Relaxed structures from a DFT study of an O vacancy in amorphous In-Ga-Zn oxide (In:Ga:Zn = 10:1:1)

They can include metastable forms and reference structures, such as a clean host or a free molecule. Learned potentials proposed many of the starting structures, and made any amorphous part.

A periodic cell (Ga6In60O104Zn6), relaxed in HSE06:
176
Lattice="13.3499 0 0 0 13.3499 0 0 0 13.3499" pbc="T T T"
O 3.612 3.505 0.125
O 7.372 3.638 0.096
O 10.921 8.666 0.067
O 11.821 11.329 0.204
O 9.476 5.919 0.389
In 10.419 12.858 0.375
Zn 0.607 0.526 0.63
In 7.621 1.509 0.615
O 0.378 4.071 0.679
O 6.405 9.867 0.778
In 4.036 1.46 0.91
In 2.21 5.009 0.961
O 0.763 9.17 1.017
In 12.188 2.709 1.09
O 4.033 12.596 1.068
O 1.462 12.233 1.234
O 5.658 5.406 1.449
In 12.681 7.586 1.437
Zn 13.344 10.988 1.431
O 4.296 8.002 1.697
In 10.098 9.76 1.717
In 5.777 11.684 1.673
O 7.297 13.121 1.829
O 5.466 2.355 2.214
Ga 9.535 6.302 2.156
O 1.194 6.722 2.199
In 2.382 8.597 2.219
O 13.237 1.339 2.347
O 8.888 8.035 2.337
O 10.182 0.009 2.367
In 6.932 4.148 2.391
In 6.962 8.839 2.521
O 8.004 2.334 2.622
O 10.961 3.357 2.584
O 11.357 6.261 2.605
O 2.876 1.523 2.69
O 3.147 4.89 2.866
O 11.792 8.939 2.906
In 2.859 12.476 2.995
In 4.716 6.374 3.073
O 12.708 11.765 3.136
In 8.75 11.939 3.114
O 8.528 5.277 3.313
O 2.866 10.303 3.388
O 6.902 10.722 3.378
In 6.466 0.954 3.522
O 4.993 12.663 3.529
In 11.895 0.242 3.565
In 4.066 3.093 3.65
O 0.591 3.915 3.716
O 6.34 7.404 3.807
In 9.596 2.565 3.903
In 12.036 4.613 3.882
In 1.243 1.949 3.967
O 5.593 4.559 4.116
In 1.623 5.782 4.109
O 3.065 7.607 4.112
Zn 11.561 7.452 4.263
In 11.891 10.463 4.454
O 9.911 10.983 4.641
O 7.716 13.027 4.733
In 8.026 6.729 4.907
Ga 3.377 9.269 4.881
O 2.177 13.287 4.854
O 10.461 0.971 4.959
O 5.378 1.914 5.043
O 12.987 6.205 4.965
O 13.084 1.155 5.213
In 5.979 11.692 5.163
O 2.796 2.632 5.329
O 10.882 3.709 5.395
O 8.16 2.764 5.483
O 10.082 6.732 5.483
O 7.949 8.665 5.693
O 4.872 9.955 5.715
O 11.981 8.755 5.785
Zn 3.866 0.921 5.946
In 6.29 3.619 5.859
O 13.069 11.227 5.995
O 2.107 5.41 6.08
In 8.993 0.423 6.333
In 0.732 12.945 6.346
O 2.355 9.689 6.354
In 9.057 10.385 6.396
O 7.385 5.391 6.451
O 4.639 12.6 6.509
In 11.869 2.139 6.679
In 9.278 4.024 6.709
Ga 10.768 7.746 6.849
In 0.364 9.428 6.815
In 6.322 8.904 6.915
In 0.239 5.742 6.969
O 7.079 10.933 6.982
In 2.894 3.76 7.071
O 4.728 7.57 7.111
O 4.966 4.195 7.429
In 3.582 11.066 7.415
O 9.934 12.089 7.359
O 13.068 3.731 7.487
O 9.925 2.078 7.575
O 1.021 7.589 7.728
O 7.546 0.435 7.768
O 12.74 0.495 7.84
O 9.921 9.058 7.775
O 3.772 1.837 7.924
In 5.812 6.039 7.983
O 11.87 6.775 7.982
O 1.938 12.329 8.063
In 2.982 7.815 8.43
O 9.427 4.968 8.462
O 7.173 8.186 8.738
O 13.055 9.917 8.691
In 6.727 12.17 8.708
O 2.119 4.651 8.778
O 7.184 3.039 8.885
In 11.265 12.099 8.907
O 2.949 9.803 9.148
In 3.231 0.203 9.236
In 5.157 2.865 9.225
O 4.712 11.863 9.158
In 8.575 1.485 9.278
In 0.427 3.653 9.49
Ga 0.025 0.744 9.602
In 10.804 5.886 9.613
O 4.302 6.734 9.617
In 13.053 7.985 9.618
In 9.001 9.243 9.612
O 6.755 5.51 9.741
Ga 8.204 4.416 9.757
O 1.671 1.536 9.882
In 1.097 10.947 9.9
O 7.753 10.895 10.039
O 10.156 0.267 10.141
O 12.425 2.196 10.193
O 12.936 12.416 10.165
O 12.589 5.243 10.278
O 10.477 10.709 10.325
O 1.552 7.295 10.377
O 7.274 0.196 10.467
O 10.985 7.841 10.478
O 4.481 1.206 10.589
In 6.454 7.406 10.573
In 2.878 5.582 10.663
O 9.125 3.023 10.754
O 4.335 3.917 10.889
In 4.131 10.532 10.886
Zn 8.949 12.286 10.959
O 9.253 5.638 11.069
O 2.55 11.973 11.06
O 0.132 9.522 11.276
O 1.447 4.091 11.379
O 5.574 9.109 11.411
Ga 5.778 0.197 11.529
In 10.902 1.792 11.523
O 8.25 8.507 11.482
In 2.804 2.493 11.608
In 11.6 10.086 11.937
O 5.528 11.793 12.013
In 7.178 10.37 12.177
In 12.996 4.914 12.282
O 5.777 6.471 12.29
In 9.777 7.356 12.266
In 1.399 8.162 12.35
O 3.095 9.367 12.467
In 9.208 4.17 12.624
O 11.252 3.646 12.703
O 8.9 11.575 12.748
O 2.824 6.403 12.801
In 5.397 4.537 12.895
O 13.103 6.877 12.888
O 2.318 1.024 12.992
O 9.419 1.234 13.003
O 5.797 1.254 13.015
In 4.554 7.965 13.016
Zn 2.666 12.307 12.989
O 12.145 0.956 13.181

A periodic cell (Ga6In60O104Zn6), relaxed in r2SCAN:
176
Lattice="13.3499 0 0 0 13.3499 0 0 0 13.3499" pbc="T T T"
O 3.608 3.504 0.116
O 7.317 3.616 0.08
O 11.052 8.454 0.058
In 10.367 12.861 0.33
O 9.476 5.796 0.399
O 11.61 11.094 0.438
Zn 0.599 0.511 0.626
In 7.574 1.465 0.607
O 0.365 4.083 0.694
O 6.22 9.73 0.714
In 4.007 1.454 0.912
In 2.234 5.027 0.942
In 12.175 2.68 1.018
O 0.781 9.156 1.01
O 3.982 12.567 1.087
O 1.418 12.199 1.226
O 5.696 5.445 1.405
In 12.775 7.47 1.392
Zn 13.341 10.941 1.48
O 4.188 7.941 1.694
In 10.395 9.516 1.734
O 8.677 10.478 1.73
In 5.688 11.597 1.719
O 7.175 13.099 1.839
O 5.425 2.364 2.219
Ga 9.636 6.115 2.169
O 1.238 6.698 2.218
O 13.201 1.323 2.321
In 6.912 4.11 2.338
In 2.359 8.605 2.286
O 10.149 13.214 2.336
O 10.97 3.357 2.523
O 9.124 7.859 2.511
In 7.275 8.955 2.468
O 7.967 2.268 2.604
O 11.462 6.199 2.57
O 2.848 1.494 2.693
O 3.185 4.913 2.861
O 11.98 8.911 2.938
In 4.787 6.412 3.048
In 2.815 12.486 3.022
O 12.753 11.77 3.172
In 8.612 12.001 3.155
O 8.621 5.073 3.313
In 11.836 0.234 3.54
In 6.39 0.933 3.539
O 2.78 10.293 3.528
O 6.673 10.688 3.456
O 6.483 7.441 3.649
O 4.901 12.671 3.587
In 4.044 3.117 3.659
O 0.668 3.902 3.719
In 12.107 4.562 3.84
In 9.551 2.676 3.86
In 1.224 1.915 3.973
O 5.621 4.577 4.099
In 1.681 5.78 4.146
O 3.11 7.576 4.182
Zn 11.582 7.414 4.251
In 11.917 10.476 4.493
O 9.898 10.913 4.487
In 8.093 6.731 4.791
O 7.626 12.996 4.78
O 10.403 1.003 4.871
O 13.008 6.196 4.928
O 2.157 13.313 4.889
Ga 3.328 9.227 4.982
O 5.335 1.92 5.064
O 13.042 1.14 5.211
In 5.888 11.615 5.214
O 2.764 2.66 5.33
O 10.917 3.716 5.366
O 10.117 6.677 5.445
O 8.165 2.663 5.493
O 8.09 8.67 5.658
O 11.955 8.744 5.762
In 6.318 3.605 5.852
O 4.814 9.819 5.92
Zn 3.842 0.925 5.962
O 13.048 11.248 6.065
O 2.078 5.515 6.164
In 8.936 0.527 6.28
O 7.515 5.33 6.32
In 9.079 10.455 6.352
In 0.728 12.975 6.385
O 2.328 9.468 6.545
O 4.564 12.57 6.532
In 11.849 2.137 6.675
In 9.293 4.083 6.651
Ga 10.669 7.772 6.819
In 0.107 5.743 6.948
In 0.259 9.436 6.893
In 6.475 8.737 6.954
O 7.065 10.861 6.984
In 2.878 3.805 7.06
O 9.966 12.154 7.285
O 4.962 4.261 7.37
O 13.091 3.713 7.471
In 3.573 11.011 7.489
O 9.921 2.121 7.559
O 7.508 0.431 7.735
In 5.8 6.169 7.797
O 0.78 7.576 7.825
O 10.026 9.191 7.758
O 12.717 0.482 7.867
O 3.766 1.859 7.895
O 11.716 6.734 7.939
O 1.918 12.314 8.086
O 9.38 4.968 8.456
In 2.686 7.895 8.556
In 6.736 12.144 8.691
O 7.159 3.066 8.79
O 2.176 4.652 8.817
O 7.466 8.253 8.841
O 12.966 9.972 8.775
In 11.324 12.06 8.849
In 3.229 0.225 9.221
In 8.549 1.515 9.222
In 5.138 2.938 9.183
O 2.875 9.858 9.246
O 4.713 11.875 9.183
O 4.236 6.805 9.285
In 0.458 3.683 9.477
Ga 0.013 0.774 9.627
O 6.662 5.551 9.633
In 10.749 5.862 9.618
Ga 8.117 4.447 9.709
In 12.976 7.949 9.715
In 9.13 9.291 9.663
O 1.664 1.568 9.864
O 7.807 10.94 10.047
In 1.069 10.991 9.961
O 10.169 0.3 10.061
O 12.42 2.254 10.172
O 12.628 5.371 10.228
O 12.918 12.464 10.234
O 7.244 0.253 10.429
O 1.593 7.34 10.38
O 10.537 10.76 10.397
O 10.934 7.859 10.505
O 4.457 1.258 10.582
In 2.952 5.616 10.646
In 6.593 7.445 10.557
O 9.085 3.034 10.697
O 4.369 3.979 10.888
In 4.154 10.587 10.917
Zn 8.96 12.352 10.858
O 9.161 5.634 11.068
O 2.551 12.033 11.08
O 5.639 9.166 11.31
O 0.167 9.512 11.337
O 1.46 4.101 11.368
Ga 5.764 0.232 11.506
In 10.883 1.778 11.465
In 2.813 2.499 11.609
O 8.309 8.596 11.618
In 11.62 10.007 11.988
O 5.541 11.837 12.048
In 13.026 4.898 12.246
O 5.777 6.549 12.229
In 7.217 10.442 12.213
In 9.722 7.278 12.31
In 1.533 8.172 12.385
O 3.176 9.451 12.52
O 11.282 3.634 12.622
In 9.178 4.058 12.602
O 8.829 11.814 12.67
O 2.876 6.384 12.75
O 13.235 6.855 12.825
In 5.382 4.599 12.858
O 2.279 1.021 12.999
O 5.747 1.271 13.003
Zn 2.651 12.285 13.001
O 12.115 0.852 13.136
O 9.444 1.408 13.068
In 4.775 8.171 13.099

A periodic cell (Ga6In60O104Zn6), relaxed in HSE06:
176
Lattice="13.3499 0 0 0 13.3499 0 0 0 13.3499" pbc="T T T"
O 11.071 8.505 0.008
O 3.614 3.496 0.1
O 7.33 3.631 0.066
O 9.516 5.835 0.362
O 11.632 11.124 0.435
In 10.354 12.852 0.364
In 7.572 1.491 0.618
Zn 0.604 0.518 0.654
O 0.373 4.058 0.683
O 6.242 9.754 0.727
In 4.014 1.458 0.919
In 2.231 5.009 0.934
In 12.176 2.683 1.046
O 0.801 9.143 1.027
O 4.001 12.565 1.103
O 1.43 12.206 1.252
O 5.68 5.422 1.396
In 12.789 7.474 1.408
Zn 0.006 10.938 1.502
O 4.168 7.912 1.655
In 10.405 9.528 1.685
In 5.714 11.618 1.738
O 8.714 10.516 1.795
O 7.188 13.12 1.859
Ga 9.634 6.149 2.139
O 5.43 2.363 2.223
O 1.238 6.696 2.234
O 13.201 1.326 2.344
In 6.916 4.125 2.335
In 2.37 8.589 2.297
O 9.133 7.896 2.426
O 10.151 13.238 2.358
In 7.303 8.985 2.48
O 7.966 2.294 2.607
O 10.973 3.335 2.552
O 11.46 6.198 2.561
O 2.853 1.51 2.695
O 3.179 4.908 2.846
O 11.962 8.922 2.921
In 4.794 6.417 3.025
In 2.834 12.482 3.03
O 12.705 11.763 3.178
In 8.631 12.028 3.195
O 8.603 5.124 3.27
In 6.388 0.942 3.545
O 2.805 10.279 3.522
O 6.671 10.7 3.462
In 11.843 0.239 3.554
In 4.045 3.122 3.648
O 6.506 7.436 3.601
O 4.909 12.679 3.599
O 0.643 3.889 3.729
In 12.088 4.562 3.849
In 9.552 2.64 3.869
In 1.229 1.914 3.982
O 5.611 4.588 4.079
In 1.674 5.754 4.132
Zn 11.59 7.418 4.237
O 3.134 7.569 4.175
In 11.896 10.474 4.503
O 9.896 10.945 4.546
In 8.08 6.734 4.796
O 7.618 13.011 4.793
O 10.4 0.988 4.888
O 13.002 6.179 4.924
O 2.133 13.312 4.87
Ga 3.351 9.219 4.98
O 5.344 1.947 5.053
O 13.042 1.141 5.224
In 5.891 11.608 5.22
O 2.776 2.658 5.326
O 10.895 3.71 5.364
O 10.11 6.728 5.416
O 8.156 2.658 5.491
O 8.057 8.672 5.657
In 6.318 3.638 5.823
O 11.981 8.744 5.754
O 4.827 9.816 5.928
Zn 3.862 0.93 5.952
O 13.079 11.229 6.039
O 2.063 5.47 6.137
In 8.928 0.523 6.299
O 7.544 5.313 6.287
In 9.062 10.445 6.373
In 0.719 12.964 6.381
O 2.344 9.477 6.532
O 4.553 12.559 6.511
In 9.282 4.061 6.649
In 11.84 2.134 6.673
Ga 10.694 7.775 6.806
In 0.114 5.725 6.934
In 0.288 9.425 6.866
In 6.477 8.722 6.977
O 7.062 10.864 6.994
In 2.894 3.8 7.052
O 9.945 12.156 7.307
O 4.97 4.264 7.363
O 13.03 3.723 7.484
In 3.574 11.013 7.48
O 9.914 2.108 7.56
O 10.018 9.175 7.743
O 7.521 0.434 7.771
In 5.723 6.191 7.826
O 0.794 7.55 7.785
O 12.715 0.49 7.868
O 3.783 1.861 7.902
O 11.725 6.725 7.926
O 1.935 12.327 8.072
O 9.382 4.94 8.449
In 2.647 7.909 8.585
In 6.745 12.142 8.698
O 2.136 4.585 8.803
O 13.068 9.909 8.767
O 7.136 3.072 8.86
O 7.469 8.312 8.868
In 11.255 12.159 8.89
In 3.245 0.225 9.207
In 8.539 1.539 9.244
In 5.121 2.938 9.189
O 2.904 9.858 9.236
O 4.72 11.881 9.17
O 4.142 6.751 9.269
In 0.409 3.662 9.477
Ga 0.032 0.753 9.625
O 6.67 5.599 9.62
In 10.748 5.853 9.589
Ga 8.108 4.473 9.704
In 12.961 7.971 9.687
In 9.14 9.328 9.655
O 1.679 1.528 9.873
In 1.08 10.976 9.971
O 10.146 0.321 10.097
O 7.828 10.972 10.053
O 12.432 2.207 10.21
O 12.918 12.439 10.201
O 12.57 5.289 10.258
O 1.53 7.319 10.371
O 10.578 10.745 10.364
O 7.244 0.271 10.452
O 10.95 7.828 10.466
O 4.45 1.252 10.586
In 2.896 5.579 10.626
In 6.662 7.46 10.586
O 9.099 3.056 10.707
O 4.348 3.974 10.878
In 4.166 10.579 10.909
Zn 8.9 12.414 10.916
O 9.151 5.663 11.044
O 2.554 11.994 11.097
O 5.666 9.172 11.316
O 1.432 4.066 11.354
O 0.17 9.522 11.354
Ga 5.755 0.238 11.514
In 10.88 1.79 11.504
In 2.801 2.487 11.607
O 8.336 8.601 11.61
In 11.644 10.074 11.983
O 5.55 11.833 12.024
O 5.771 6.56 12.223
In 7.225 10.44 12.21
In 13.017 4.882 12.258
In 9.775 7.303 12.274
In 1.515 8.143 12.377
O 3.181 9.384 12.462
In 9.17 4.114 12.579
O 11.255 3.626 12.662
O 2.822 6.33 12.72
O 8.883 11.727 12.676
In 5.363 4.616 12.849
O 13.224 6.831 12.857
O 2.292 1.022 13.01
O 5.753 1.255 13.022
O 9.405 1.315 13.036
Zn 2.658 12.299 13.015
In 4.796 8.189 13.09
O 12.102 0.87 13.174
